Relaxed structures from a DFT study of NiCp2 adsorbed on amorphous HfO2 with 6.7 OH per nm²

They can include metastable forms and reference structures, such as a clean host or a free molecule. Learned potentials proposed many of the starting structures, and made any amorphous part.

A slab (C10H24Hf28NiO63, net moment 2 μB), relaxed in r2SCAN+rVV10 with the first 49 atoms held:
126
Lattice="11.0452 0 0 -0.3012 10.8186 0 0 0 34" pbc="T T F"
H 3.936 6.808 5
O 4.146 7.473 5.655
H 0.503 1.544 6.021
H 2.618 3.776 6.006
O 1.034 0.885 6.479
O 1.971 3.436 6.627
H 6.892 8.544 6.691
O 1.544 9.102 6.869
O 9.528 8.735 7.066
Hf 3.057 7.979 7.209
H 4.377 10.627 7.22
O 2.018 6.307 7.3
O 4.565 9.685 7.311
O 6.901 8.257 7.61
Hf -0.088 9.996 7.559
O 10.165 4.413 7.75
Hf 2.333 1.742 7.914
O 4.261 1.958 7.916
Hf 1.026 4.792 7.981
H 6.879 6.044 7.958
O 9.872 0.572 8.287
O 6.962 5.309 8.578
O 7.571 2.533 8.751
Hf 8.725 8.243 8.782
O 1.72 0.124 8.932
Hf 5.617 9.168 9.042
O 1.548 3.061 9.13
Hf 8.717 4.309 9.109
O 3.958 7.954 9.117
Hf 5.618 2.347 9.356
O 9.403 6.454 9.389
O 10.53 9.066 9.431
O 5.564 0.263 9.567
Hf 8.797 1.012 9.78
O 7.66 9.826 9.836
O 0.983 5.385 9.872
O 5.046 4.194 9.951
O 6.887 7.56 9.973
O 9.74 2.813 10.215
Hf 6.206 5.764 10.69
O 1.466 8.172 10.661
Hf 0.733 10.249 10.7
Hf -0.152 6.857 10.828
Hf 0.517 3.438 10.92
O 7.726 4.499 10.956
O 4.279 2.079 11.061
O 6.846 1.814 11.203
Hf 3.387 7.977 11.179
O 5.192 9.052 11.168
O 9.958 0.166 11.263
O 0.982 1.48 11.34
O 4.175 6.114 11.332
O 2.796 10.178 11.546
Hf 5.155 0.299 11.634
O 10.296 5.039 11.594
Hf 7.384 8.696 11.746
Hf 4.029 3.997 11.776
O 9.408 8.093 11.791
O 2.085 3.893 12.157
O 6.74 6.886 12.47
O 6.692 10.459 12.49
Hf 7.484 3.129 12.603
O 5.782 4.251 12.604
O 0.452 9.908 12.729
O 0.393 6.871 12.919
Hf 10.787 1.064 12.988
O -0.072 3.157 13.227
O 3.016 8.114 13.244
O 8.86 1.727 13.267
O 4.435 0.147 13.527
Hf 10.229 5.155 13.579
O 8.289 4.696 13.802
Hf 10.161 8.597 13.75
O 7.945 8.765 13.839
Hf 2.254 10.084 13.761
H 5.804 4.874 13.91
O 3.204 5.216 14.021
Hf 7.91 0.129 14.145
O 1.568 1.23 14.069
O 6.565 1.869 14.093
O 3.894 2.857 14.228
Hf 1.864 3.337 14.152
Hf 7.428 6.697 14.384
Hf 1.928 6.807 14.38
O 9.631 10.522 14.395
O 9.469 6.839 14.623
O 0.748 5.047 14.828
O 5.887 5.318 14.83
O 0.991 8.627 14.86
Hf 4.913 1.351 15.071
H 8.612 2.699 15.7
O 3.115 10.699 15.705
O 6.235 10.71 15.709
Hf 4.204 4.706 15.804
O 6.659 7.642 15.968
H 6.128 9.784 15.997
H 0.841 0.895 16.211
O 2.396 3.566 16.23
O 2.954 6.475 16.176
H 2.527 10.733 16.469
O 5.091 2.855 16.571
H 6.091 7.132 16.567
H 1.711 4.09 16.661
C 8.66 2.889 16.763
H 10.134 4.565 16.877
H 3.152 6.946 16.989
H 5.882 2.929 17.122
H 9.726 10.015 17.123
C 0.563 0.764 17.247
C 9.462 3.885 17.383
O 4.939 5.583 17.471
H 7.283 1.361 17.643
C 10.314 10.687 17.73
C 7.92 2.223 17.784
H 5.616 5.182 18.021
Ni 10.02 1.906 18.155
H 1.853 2.238 18.315
C 1.085 1.48 18.362
C 9.218 3.84 18.783
C 8.265 2.817 19.032
C 10.519 0.033 19.137
C 0.41 1.028 19.529
H 9.684 4.467 19.527
H 9.535 10.33 19.79
H 7.894 2.517 20
H 0.566 1.392 20.533

A slab (C10H24Hf28NiO63, net moment 2 μB), relaxed in r2SCAN+rVV10 with the first 49 atoms held:
126
Lattice="11.0452 0 0 -0.3012 10.8186 0 0 0 34" pbc="T T F"
H 3.936 6.808 5
O 4.146 7.473 5.655
H 0.503 1.544 6.021
H 2.618 3.776 6.006
O 1.034 0.885 6.479
O 1.971 3.436 6.627
H 6.892 8.544 6.691
O 1.544 9.102 6.869
O 9.528 8.735 7.066
Hf 3.057 7.979 7.209
H 4.377 10.627 7.22
O 2.018 6.307 7.3
O 4.565 9.685 7.311
O 6.901 8.257 7.61
Hf -0.088 9.996 7.559
O 10.165 4.413 7.75
Hf 2.333 1.742 7.914
O 4.261 1.958 7.916
Hf 1.026 4.792 7.981
H 6.879 6.044 7.958
O 9.872 0.572 8.287
O 6.962 5.309 8.578
O 7.571 2.533 8.751
Hf 8.725 8.243 8.782
O 1.72 0.124 8.932
Hf 5.617 9.168 9.042
O 1.548 3.061 9.13
Hf 8.717 4.309 9.109
O 3.958 7.954 9.117
Hf 5.618 2.347 9.356
O 9.403 6.454 9.389
O 10.53 9.066 9.431
O 5.564 0.263 9.567
Hf 8.797 1.012 9.78
O 7.66 9.826 9.836
O 0.983 5.385 9.872
O 5.046 4.194 9.951
O 6.887 7.56 9.973
O 9.74 2.813 10.215
Hf 6.206 5.764 10.69
O 1.466 8.172 10.661
Hf 0.733 10.249 10.7
Hf -0.152 6.857 10.828
Hf 0.517 3.438 10.92
O 7.726 4.499 10.956
O 4.279 2.079 11.061
O 6.846 1.814 11.203
Hf 3.387 7.977 11.179
O 5.192 9.052 11.168
O 9.957 0.166 11.262
O 0.982 1.48 11.339
O 4.175 6.114 11.331
O 2.797 10.178 11.547
Hf 5.154 0.299 11.635
O 10.295 5.039 11.593
Hf 7.383 8.695 11.747
Hf 4.028 3.998 11.773
O 9.408 8.093 11.791
O 2.085 3.891 12.157
O 6.74 6.885 12.47
O 6.691 10.459 12.492
Hf 7.483 3.129 12.603
O 5.78 4.25 12.604
O 0.452 9.907 12.728
O 0.392 6.87 12.918
Hf 10.786 1.065 12.987
O -0.072 3.157 13.225
O 3.016 8.113 13.243
O 8.858 1.727 13.268
O 4.436 0.146 13.529
Hf 10.227 5.153 13.578
O 8.288 4.694 13.806
Hf 10.161 8.596 13.75
O 7.944 8.764 13.84
Hf 2.253 10.084 13.761
H 5.8 4.876 13.911
O 3.202 5.213 14.022
Hf 7.91 0.13 14.147
O 1.567 1.23 14.066
O 6.562 1.869 14.091
O 3.893 2.857 14.239
Hf 1.863 3.337 14.153
Hf 7.428 6.696 14.386
Hf 1.928 6.807 14.38
O 9.631 10.521 14.393
O 9.469 6.838 14.622
O 0.746 5.046 14.827
O 5.884 5.319 14.83
O 0.991 8.627 14.859
Hf 4.914 1.35 15.075
O 3.111 10.701 15.707
O 6.242 10.721 15.719
H 8.39 2.664 15.791
Hf 4.201 4.702 15.806
O 6.664 7.639 15.972
H 6.136 9.797 16.014
H 0.785 0.891 16.176
O 2.391 3.568 16.233
O 2.954 6.474 16.175
H 2.519 10.741 16.467
O 5.089 2.852 16.575
H 6.094 7.13 16.57
H 1.707 4.095 16.663
C 8.544 2.884 16.838
H 10.078 4.51 16.76
H 3.152 6.945 16.988
H 5.866 2.931 17.143
H 9.645 10.032 17.083
C 0.508 0.755 17.212
C 9.428 3.873 17.345
O 4.937 5.575 17.474
C 10.249 10.687 17.692
H 7.205 1.435 17.896
C 7.878 2.281 17.945
H 5.618 5.177 18.021
Ni 9.994 1.908 18.153
C 1.056 1.444 18.333
H 1.834 2.191 18.288
C 9.309 3.886 18.761
C 10.474 0.012 19.103
C 8.351 2.908 19.134
H 9.859 4.524 19.436
C 0.387 0.984 19.5
H 9.489 10.31 19.756
H 8.057 2.657 20.142
H 0.558 1.331 20.507

A slab (C10H24Hf28NiO63, net moment 2 μB), relaxed in r2SCAN+rVV10 with the first 49 atoms held:
126
Lattice="11.0452 0 0 -0.3012 10.8186 0 0 0 34" pbc="T T F"
H 3.936 6.808 5
O 4.146 7.473 5.655
H 0.503 1.544 6.021
H 2.618 3.776 6.006
O 1.034 0.885 6.479
O 1.971 3.436 6.627
H 6.892 8.544 6.691
O 1.544 9.102 6.869
O 9.528 8.735 7.066
Hf 3.057 7.979 7.209
H 4.377 10.627 7.22
O 2.018 6.307 7.3
O 4.565 9.685 7.311
O 6.901 8.257 7.61
Hf -0.088 9.996 7.559
O 10.165 4.413 7.75
Hf 2.333 1.742 7.914
O 4.261 1.958 7.916
Hf 1.026 4.792 7.981
H 6.879 6.044 7.958
O 9.872 0.572 8.287
O 6.962 5.309 8.578
O 7.571 2.533 8.751
Hf 8.725 8.243 8.782
O 1.72 0.124 8.932
Hf 5.617 9.168 9.042
O 1.548 3.061 9.13
Hf 8.717 4.309 9.109
O 3.958 7.954 9.117
Hf 5.618 2.347 9.356
O 9.403 6.454 9.389
O 10.53 9.066 9.431
O 5.564 0.263 9.567
Hf 8.797 1.012 9.78
O 7.66 9.826 9.836
O 0.983 5.385 9.872
O 5.046 4.194 9.951
O 6.887 7.56 9.973
O 9.74 2.813 10.215
Hf 6.206 5.764 10.69
O 1.466 8.172 10.661
Hf 0.733 10.249 10.7
Hf -0.152 6.857 10.828
Hf 0.517 3.438 10.92
O 7.726 4.499 10.956
O 4.279 2.079 11.061
O 6.846 1.814 11.203
Hf 3.387 7.977 11.179
O 5.192 9.052 11.168
O 9.963 0.162 11.256
O 0.983 1.479 11.34
O 4.172 6.112 11.329
O 2.795 10.176 11.547
Hf 5.158 0.3 11.636
O 10.296 5.037 11.592
Hf 4.027 4.003 11.768
O 9.402 8.09 11.795
Hf 7.38 8.695 11.753
O 2.088 3.879 12.161
O 6.729 6.883 12.472
O 6.69 10.458 12.504
Hf 7.481 3.124 12.607
O 5.773 4.241 12.609
O 0.449 9.901 12.728
O 0.392 6.872 12.913
Hf 10.786 1.058 12.985
O 8.857 1.72 13.249
O -0.076 3.151 13.226
O 3.025 8.112 13.241
O 4.423 0.157 13.525
Hf 10.229 5.155 13.575
O 8.284 4.695 13.802
Hf 10.157 8.594 13.753
O 7.937 8.756 13.848
Hf 2.247 10.083 13.758
H 5.796 4.848 13.936
O 3.219 5.203 14.019
O 1.564 1.221 14.072
O 6.561 1.87 14.097
Hf 7.916 0.136 14.159
Hf 1.863 3.32 14.158
O 3.893 2.854 14.293
Hf 7.424 6.681 14.382
Hf 1.941 6.798 14.364
O 9.629 10.517 14.388
O 9.464 6.833 14.62
O 0.76 5.05 14.797
O 5.887 5.28 14.858
O 0.992 8.61 14.858
Hf 4.926 1.324 15.086
H 9.876 2.937 15.488
O 3.117 10.666 15.703
O 6.233 10.707 15.714
Hf 4.176 4.667 15.815
O 6.675 7.59 15.998
H 6.136 9.789 16.028
O 2.339 3.57 16.243
H 7.47 3.801 16.235
O 2.943 6.448 16.175
C 9.451 2.819 16.473
H 2.53 10.695 16.463
O 5.014 2.793 16.618
H 1.64 4.1 16.648
H 6.071 7.082 16.563
H -0.16 6.438 16.689
C 8.163 3.267 16.87
H 3.117 6.919 16.994
H 5.675 2.792 17.316
O 4.93 5.538 17.483
H 0.01 1.745 17.59
C 10.067 2.179 17.581
C 10.576 6.159 17.682
H 8.476 6.908 17.739
H 5.652 5.179 18.002
Ni 9.627 4.263 18.131
C 7.979 2.889 18.231
C 9.293 6.405 18.239
H 1.337 5.15 18.544
C 0.309 5.465 18.65
C 9.156 2.216 18.667
H 7.125 3.107 18.86
C 9.278 5.864 19.555
H 9.329 1.821 19.656
C 10.549 5.282 19.809
H 8.441 5.872 20.236
H 10.847 4.775 20.714

A slab (C10H24Hf28NiO63, net moment 2 μB), relaxed in r2SCAN+rVV10 with the first 49 atoms held:
126
Lattice="11.0452 0 0 -0.3012 10.8186 0 0 0 34" pbc="T T F"
H 3.936 6.808 5
O 4.146 7.473 5.655
H 0.503 1.544 6.021
H 2.618 3.776 6.006
O 1.034 0.885 6.479
O 1.971 3.436 6.627
H 6.892 8.544 6.691
O 1.544 9.102 6.869
O 9.528 8.735 7.066
Hf 3.057 7.979 7.209
H 4.377 10.627 7.22
O 2.018 6.307 7.3
O 4.565 9.685 7.311
O 6.901 8.257 7.61
Hf -0.088 9.996 7.559
O 10.165 4.413 7.75
Hf 2.333 1.742 7.914
O 4.261 1.958 7.916
Hf 1.026 4.792 7.981
H 6.879 6.044 7.958
O 9.872 0.572 8.287
O 6.962 5.309 8.578
O 7.571 2.533 8.751
Hf 8.725 8.243 8.782
O 1.72 0.124 8.932
Hf 5.617 9.168 9.042
O 1.548 3.061 9.13
Hf 8.717 4.309 9.109
O 3.958 7.954 9.117
Hf 5.618 2.347 9.356
O 9.403 6.454 9.389
O 10.53 9.066 9.431
O 5.564 0.263 9.567
Hf 8.797 1.012 9.78
O 7.66 9.826 9.836
O 0.983 5.385 9.872
O 5.046 4.194 9.951
O 6.887 7.56 9.973
O 9.74 2.813 10.215
Hf 6.206 5.764 10.69
O 1.466 8.172 10.661
Hf 0.733 10.249 10.7
Hf -0.152 6.857 10.828
Hf 0.517 3.438 10.92
O 7.726 4.499 10.956
O 4.279 2.079 11.061
O 6.846 1.814 11.203
Hf 3.387 7.977 11.179
O 5.192 9.052 11.168
O 9.963 0.162 11.256
O 0.984 1.479 11.341
O 4.172 6.112 11.329
O 2.794 10.176 11.547
Hf 5.159 0.3 11.636
O 10.295 5.037 11.592
Hf 4.027 4.002 11.77
O 9.402 8.09 11.796
Hf 7.38 8.695 11.754
O 2.087 3.883 12.16
O 6.73 6.883 12.473
O 6.691 10.458 12.504
Hf 7.481 3.125 12.606
O 5.775 4.244 12.607
O 0.448 9.901 12.728
O 0.392 6.872 12.913
Hf 10.786 1.058 12.984
O 8.856 1.72 13.248
O -0.077 3.151 13.226
O 3.024 8.112 13.241
O 4.425 0.152 13.525
Hf 10.229 5.155 13.575
O 8.284 4.696 13.803
Hf 10.156 8.594 13.754
O 7.937 8.756 13.85
Hf 2.246 10.083 13.758
H 5.795 4.851 13.933
O 3.219 5.206 14.02
O 1.564 1.221 14.072
O 6.56 1.871 14.094
Hf 7.915 0.138 14.159
Hf 1.862 3.319 14.155
O 3.892 2.854 14.278
Hf 7.426 6.681 14.384
Hf 1.94 6.799 14.364
O 9.629 10.518 14.389
O 9.467 6.833 14.622
O 0.76 5.048 14.796
O 5.886 5.283 14.856
O 0.992 8.612 14.859
Hf 4.923 1.328 15.08
H 9.854 2.915 15.502
O 3.115 10.671 15.702
O 6.231 10.714 15.715
Hf 4.176 4.671 15.813
O 6.687 7.583 16.007
H 6.133 9.8 16.035
O 2.342 3.567 16.239
H 7.465 3.843 16.231
O 2.938 6.448 16.177
C 9.414 2.803 16.482
H 2.527 10.706 16.461
O 5.011 2.797 16.612
H 1.643 4.096 16.644
H 6.083 7.076 16.572
H -0.112 6.375 16.717
C 8.136 3.287 16.869
H 3.108 6.916 16.999
H 5.69 2.796 17.291
O 4.931 5.542 17.481
H 10.974 1.674 17.61
C 9.999 2.138 17.593
C 10.607 6.108 17.708
H 8.525 6.905 17.743
H 5.647 5.177 18.004
Ni 9.611 4.234 18.148
C 7.928 2.907 18.227
C 9.325 6.385 18.252
H 1.334 5.053 18.589
C 9.079 2.197 18.671
C 0.313 5.395 18.684
H 7.076 3.149 18.85
C 9.284 5.845 19.567
H 9.231 1.792 19.659
C 10.537 5.232 19.834
H 8.44 5.875 20.238
H 10.813 4.718 20.742
